Relaxed structures: Fm-3m CaS(100) on Fm-3m Mg2Sn(111)

6 cells of CaS(100) on 5 of Mg2Sn(111), with [01-1] along [1-21]; the film is strained by +2.6% and −1.2% in the plane and +0.0% along its normal. The learned potential PET-MAD placed the film on the substrate, for up to three pairs of terminations. DFT then relaxed up to 6 Å on each side of the interface, with the rest of the substrate held and the rest of the film rigid, and the same atoms of each slab alone.

The interface (42 Ca, 60 Mg, 42 S and 30 Sn atoms), relaxed in r2SCAN+rVV10:
174
Lattice="0 8.2516 0 -11.9102 -4.1258 0 0 0 53.76" pbc="T T F"
Mg -9.526 -0.001 6.574
Mg -4.762 -0.001 6.574
Mg -11.908 4.125 6.574
Mg -7.144 4.125 6.574
Mg -2.38 4.125 6.574
Sn -9.528 -2.752 7.224
Sn -7.146 1.374 7.224
Sn -2.382 1.374 7.224
Sn -4.764 5.5 7.224
Sn 0 5.5 7.224
Mg -11.907 -1.377 8.313
Mg -7.143 -1.377 8.313
Mg -9.525 2.749 8.313
Mg -4.761 2.749 8.313
Mg -2.379 6.875 8.313
Mg -9.525 -2.752 10.197
Mg -11.907 1.374 10.197
Mg -7.143 1.374 10.197
Mg -2.379 1.374 10.197
Mg -4.761 5.5 10.197
Sn -7.146 -1.375 11.203
Sn -9.528 2.75 11.203
Sn -4.764 2.751 11.203
Sn 0 2.751 11.203
Sn -2.382 6.876 11.203
Mg -9.528 0 12.175
Mg -4.764 0 12.175
Mg 0 0 12.175
Mg -7.146 4.126 12.175
Mg -2.382 4.126 12.175
Mg -7.146 -1.375 14.12
Mg -9.528 2.75 14.12
Mg -4.764 2.751 14.12
Mg 0 2.751 14.12
Mg -2.382 6.876 14.12
Sn -9.528 0 15.092
Sn -4.764 0 15.092
Sn 0 0 15.092
Sn -7.146 4.126 15.092
Sn -2.382 4.126 15.092
Mg -9.528 -2.751 16.065
Mg -7.146 1.375 16.065
Mg -2.382 1.375 16.065
Mg -4.764 5.501 16.065
Mg 0 5.501 16.065
Mg -9.528 0 18.01
Mg -4.764 0 18.01
Mg 0 0 18.01
Mg -7.146 4.126 18.01
Mg -2.382 4.126 18.01
Sn -9.528 -2.751 18.982
Sn -7.146 1.375 18.982
Sn -2.382 1.375 18.982
Sn -4.764 5.501 18.982
Sn 0 5.501 18.982
Mg -7.146 -1.375 19.955
Mg -9.528 2.75 19.955
Mg -4.764 2.751 19.955
Mg 0 2.751 19.955
Mg -2.382 6.876 19.955
Mg -9.528 -2.751 21.9
Mg -7.146 1.375 21.9
Mg -2.382 1.375 21.9
Mg -4.764 5.501 21.9
Mg 0 5.501 21.9
Sn -7.146 -1.375 22.872
Sn -9.528 2.75 22.872
Sn -4.764 2.751 22.872
Sn 0 2.75 22.872
Sn -2.382 6.876 22.872
Mg -9.508 -0.006 23.859
Mg -4.748 -0.002 23.853
Mg -0.016 -0.002 23.853
Mg -7.166 4.12 23.859
Mg -2.382 4.128 23.92
Mg -7.143 -1.334 25.74
Mg -9.533 2.792 25.739
Mg -4.749 2.824 25.796
Mg -0.018 2.824 25.796
Mg -2.382 6.893 25.788
Sn -9.408 0.047 26.792
Sn -4.708 0.037 26.776
Sn -0.058 0.037 26.776
Sn -7.268 4.173 26.793
Sn -2.382 4.227 26.957
Mg -9.708 -2.648 27.64
Mg -11.673 1.505 27.641
Mg -6.967 1.478 27.64
Mg -4.997 5.63 27.638
Mg -2.383 1.456 27.666
Ca -8.408 -0.41 30.127
S -10.456 1.649 30.124
Ca -8.275 3.716 30.127
S -6.228 5.775 30.124
S -10.266 -2.497 30.151
Ca -4.365 -0.402 30.187
S -6.417 1.629 30.153
S -2.387 1.617 30.209
Ca -4.289 3.701 30.208
Ca -0.486 3.701 30.207
Ca -0.408 7.85 30.187
S -2.387 5.828 30.302
Ca -10.31 -2.482 33.004
S -8.35 -0.413 32.965
S -4.387 -0.389 33.019
Ca -6.375 1.643 33.004
Ca -2.387 1.634 33.041
Ca -10.349 1.654 32.976
S -8.334 3.712 32.965
S -4.374 3.69 33
S -0.401 3.69 33
Ca -6.336 5.78 32.976
Ca -2.387 5.792 33.024
S -0.387 7.862 33.019
S -10.327 -2.475 35.829
Ca -8.342 -0.412 35.829
Ca -4.372 -0.412 35.829
S -10.327 1.651 35.829
S -6.357 1.651 35.829
S -2.387 1.651 35.829
Ca -8.342 3.714 35.829
Ca -4.372 3.714 35.829
Ca -0.402 3.714 35.829
S -6.357 5.776 35.829
S -2.387 5.777 35.829
Ca -0.402 7.839 35.829
Ca -10.327 -2.475 38.67
S -8.342 -0.412 38.67
S -4.372 -0.412 38.67
Ca -10.327 1.651 38.67
Ca -6.357 1.651 38.67
Ca -2.387 1.651 38.67
S -8.342 3.714 38.67
S -4.372 3.714 38.67
S -0.402 3.714 38.67
Ca -6.357 5.776 38.67
Ca -2.387 5.777 38.67
S -0.402 7.839 38.67
S -10.327 -2.475 41.511
Ca -8.342 -0.412 41.511
Ca -4.372 -0.412 41.511
S -10.327 1.651 41.511
S -6.357 1.651 41.511
S -2.387 1.651 41.511
Ca -8.342 3.714 41.511
Ca -4.372 3.714 41.511
Ca -0.402 3.714 41.511
S -6.357 5.776 41.511
S -2.387 5.777 41.511
Ca -0.402 7.839 41.511
S -8.342 -0.413 44.326
S -4.372 -0.413 44.326
S -8.342 3.713 44.326
S -4.372 3.713 44.326
S -0.402 3.713 44.326
S -0.402 7.839 44.326
Ca -10.325 -2.476 44.362
Ca -10.325 1.65 44.362
Ca -6.355 1.65 44.362
Ca -2.385 1.65 44.362
Ca -6.355 5.776 44.362
Ca -2.385 5.776 44.362
Ca -8.338 -0.415 47.11
Ca -4.369 -0.415 47.11
Ca -8.338 3.711 47.11
Ca -4.369 3.711 47.11
Ca -0.398 3.711 47.11
Ca -0.398 7.837 47.11
S -10.324 -2.477 47.193
S -10.324 1.649 47.193
S -6.354 1.649 47.193
S -2.384 1.649 47.193
S -6.354 5.775 47.193
S -2.384 5.775 47.193

The strained slab of Fm-3m CaS(100) alone (42 Ca and 42 S atoms), relaxed in r2SCAN+rVV10:
84
Lattice="0 8.2516 0 -11.9102 -4.1258 0 0 0 30.24" pbc="T T F"
S -10.329 -2.473 6.595
S -10.329 1.653 6.595
S -6.359 1.653 6.595
S -2.389 1.653 6.595
S -6.359 5.779 6.595
S -2.389 5.779 6.595
Ca -8.344 -0.41 6.689
Ca -4.374 -0.41 6.689
Ca -8.344 3.716 6.689
Ca -4.374 3.716 6.689
Ca -0.404 3.716 6.689
Ca -0.404 7.841 6.689
Ca -10.33 -2.472 9.436
Ca -10.33 1.653 9.436
Ca -6.36 1.654 9.436
Ca -2.389 1.654 9.436
Ca -6.36 5.779 9.436
Ca -2.39 5.779 9.436
S -8.345 -0.409 9.458
S -4.375 -0.409 9.458
S -8.345 3.717 9.458
S -4.375 3.717 9.458
S -0.405 3.717 9.458
S -0.405 7.843 9.458
S -10.33 -2.471 12.279
Ca -8.345 -0.408 12.279
Ca -4.375 -0.408 12.279
S -10.33 1.655 12.279
S -6.36 1.655 12.279
S -2.39 1.655 12.279
Ca -8.345 3.718 12.279
Ca -4.375 3.718 12.279
Ca -0.405 3.718 12.279
S -6.36 5.781 12.279
S -2.39 5.781 12.279
Ca -0.405 7.844 12.279
Ca -10.33 -2.471 15.12
S -8.345 -0.408 15.12
S -4.375 -0.408 15.12
Ca -10.33 1.655 15.12
Ca -6.36 1.655 15.12
Ca -2.39 1.655 15.12
S -8.345 3.718 15.12
S -4.375 3.718 15.12
S -0.405 3.718 15.12
Ca -6.36 5.781 15.12
Ca -2.39 5.781 15.12
S -0.405 7.844 15.12
S -10.33 -2.471 17.961
Ca -8.345 -0.408 17.961
Ca -4.375 -0.408 17.961
S -10.33 1.655 17.961
S -6.36 1.655 17.961
S -2.39 1.655 17.961
Ca -8.345 3.718 17.961
Ca -4.375 3.718 17.961
Ca -0.405 3.718 17.961
S -6.36 5.781 17.961
S -2.39 5.781 17.961
Ca -0.405 7.844 17.961
Ca -10.328 -2.471 20.812
S -8.345 -0.409 20.777
S -4.375 -0.409 20.777
Ca -10.328 1.654 20.812
Ca -6.358 1.654 20.812
Ca -2.388 1.654 20.812
S -8.345 3.717 20.777
S -4.375 3.717 20.777
S -0.405 3.717 20.777
Ca -6.358 5.78 20.812
Ca -2.388 5.78 20.812
S -0.405 7.843 20.777
S -10.327 -2.473 23.643
Ca -8.341 -0.411 23.56
Ca -4.372 -0.411 23.56
S -10.327 1.653 23.643
S -6.357 1.653 23.643
S -2.387 1.653 23.643
Ca -8.341 3.715 23.56
Ca -4.372 3.715 23.56
Ca -0.401 3.715 23.56
S -6.357 5.779 23.643
S -2.387 5.779 23.643
Ca -0.401 7.841 23.56
